Relaxed structures from a DFT study of the aqueous cleavage of the Si-Si bond of SiH3-SiH3 (a cluster model of silicon) by water (helped by ethylenediamine); 3 further explicit waters

They can include metastable forms and fragments. Learned potentials proposed many of the starting structures.

The reactants' complex (2 C, 22 H, 2 N, 4 O and 2 Si atoms, singlet), relaxed in B3LYP-D4 in a continuum of water:
32
pbc="F F F"
Si 2.646 -0.415 -1.748
Si 3.971 1.199 -0.675
O 0.817 0.075 1.321
N -2.852 -0.665 -0.057
C -1.793 -0.828 -1.067
C -1.009 -2.12 -0.874
N -0.337 -2.191 0.433
O 0.374 2.486 0.006
O -2.095 2.972 1.322
O -1.838 0.423 2.258
H 1.268 0.084 -1.974
H 2.586 -1.667 -0.95
H 3.247 -0.738 -3.071
H 5.397 0.774 -0.694
H 3.866 2.504 -1.381
H 3.562 1.391 0.74
H 1.672 -0.123 1.728
H 0.468 -0.802 0.938
H -3.46 -1.489 -0.047
H -3.454 0.12 -0.314
H -1.112 0.035 -0.991
H -2.199 -0.834 -2.095
H -1.687 -2.98 -1.03
H -0.239 -2.173 -1.659
H 0.289 -2.999 0.456
H -1.023 -2.349 1.174
H 0.581 1.621 0.427
H -0.471 2.752 0.427
H -2.03 3.596 2.06
H -2.052 2.071 1.74
H -2.223 -0.057 1.461
H -0.87 0.329 2.138

The products' complex (2 C, 22 H, 2 N, 4 O and 2 Si atoms, singlet), relaxed in B3LYP-D4 in a continuum of water:
32
pbc="F F F"
Si -0.866 1.61 1.908
Si -1.137 -2.408 2.674
O 2.137 0.572 -2.494
N 0.301 -0.968 -0.743
C -1.015 -1.039 -1.436
C -1.411 0.288 -2.067
N -0.548 0.645 -3.202
O 2.106 2.207 -0.221
O 2.261 -0.459 2.549
O 0.357 0.822 1.21
H -1.049 1.237 3.344
H -2.177 1.351 1.237
H -0.67 3.093 1.882
H -1.897 -3.589 3.152
H -0.465 -1.756 3.822
H -0.123 -2.848 1.685
H 1.199 0.681 -2.825
H 2.93 2.228 0.289
H 0.562 -1.882 -0.36
H 1.059 -0.669 -1.383
H -1.762 -1.332 -0.686
H -0.962 -1.833 -2.197
H -1.345 1.089 -1.314
H -2.474 0.205 -2.355
H -0.705 -0.002 -3.979
H -0.8 1.572 -3.55
H 1.453 1.705 0.354
H 2.201 1.187 -1.727
H 3.083 -0.033 2.267
H 1.54 0.039 2.067
H 0.282 -0.258 0.069
H -2.069 -1.452 2.029

An intermediate (2 C, 22 H, 2 N, 4 O and 2 Si atoms, singlet), relaxed in B3LYP-D4 in a continuum of water:
32
pbc="F F F"
Si -0.979 -1.615 -1.854
Si 1.243 -1.62 -2.634
O -1.769 2.094 -0.086
N 0.693 -0.039 1.613
C 1.95 0.628 1.18
C 1.803 1.445 -0.091
N 0.917 2.604 0.075
O -0.506 -1.845 -0.024
O -1.927 1.05 2.454
O -2.486 -1.594 1.769
H -1.64 -0.348 -1.398
H -1.718 -2.919 -1.815
H -1.417 -1.355 -3.351
H 1.411 -2.682 -3.673
H 1.548 -0.331 -3.328
H 2.345 -1.825 -1.645
H -0.779 2.269 0.001
H -1.822 1.28 -0.618
H 0.289 -0.703 0.882
H 0.869 -0.608 2.448
H 2.694 -0.163 1.017
H 2.298 1.26 2.011
H 2.824 1.739 -0.392
H 1.401 0.813 -0.899
H 0.99 3.207 -0.747
H 1.224 3.175 0.868
H -0.071 -2.696 0.138
H -1.788 -1.728 1.065
H -1.989 1.489 1.572
H -0.067 0.616 1.878
H -3.333 -1.722 1.316
H -2.207 0.123 2.271

An intermediate (2 C, 22 H, 2 N, 4 O and 2 Si atoms, singlet), relaxed in B3LYP-D4 in a continuum of water:
32
pbc="F F F"
Si 3.221 -1.447 -1.924
Si -3.183 0.573 2.077
O 0.709 -1.993 1.229
N -0.292 -0.011 -1.964
C -0.843 0.972 -1.014
C 0.175 2.026 -0.605
N 1.237 1.479 0.29
O 1.921 -0.951 -1.044
O 0.075 0.367 2.593
O -1.832 -2.431 0.176
H 2.952 -2.738 -2.61
H 4.361 -1.624 -0.992
H 3.584 -0.439 -2.956
H -3.687 1.76 1.258
H -4.366 0.49 3.037
H -3.679 -0.509 1.109
H 1.012 -0.626 -1.501
H 1.211 -1.66 0.452
H -0.965 -0.767 -2.109
H -0.145 0.425 -2.879
H -1.197 0.433 -0.122
H -1.713 1.5 -1.439
H 0.669 2.464 -1.484
H -0.329 2.83 -0.053
H 1.937 2.197 0.509
H 1.731 0.673 -0.145
H 0.833 1.137 1.195
H -0.935 -2.274 0.556
H 0.313 0.601 3.504
H 0.544 -1.197 1.781
H -2.381 -1.714 0.539
H -0.935 0.455 2.538

An intermediate (2 C, 22 H, 2 N, 4 O and 2 Si atoms, singlet), relaxed in B3LYP-D4 in a continuum of water:
32
pbc="F F F"
Si 3.274 -1.341 -1.727
Si -3.218 0.39 2.118
O 0.6 -1.968 1.094
N -0.431 -0.126 -1.735
C -0.821 1.065 -0.929
C 0.317 2.047 -0.715
N 1.347 1.506 0.212
O 1.996 -0.83 -0.886
O 0.086 0.413 2.532
O -1.78 -2.191 -0.282
H 3.045 -2.675 -2.365
H 4.498 -1.485 -0.879
H 3.641 -0.405 -2.836
H -3.887 1.538 1.364
H -4.331 0.169 3.14
H -3.669 -0.714 1.151
H 0.555 -0.474 -1.488
H 1.179 -1.609 0.366
H -1.076 -0.913 -1.518
H -0.458 0.07 -2.741
H -1.197 0.701 0.037
H -1.646 1.574 -1.442
H 0.812 2.306 -1.662
H -0.092 2.967 -0.276
H 2.091 2.192 0.375
H 1.781 0.613 -0.19
H 0.929 1.25 1.134
H -0.954 -2.164 0.267
H 0.315 0.537 3.466
H 0.451 -1.195 1.681
H -2.436 -1.695 0.242
H -0.924 0.448 2.495
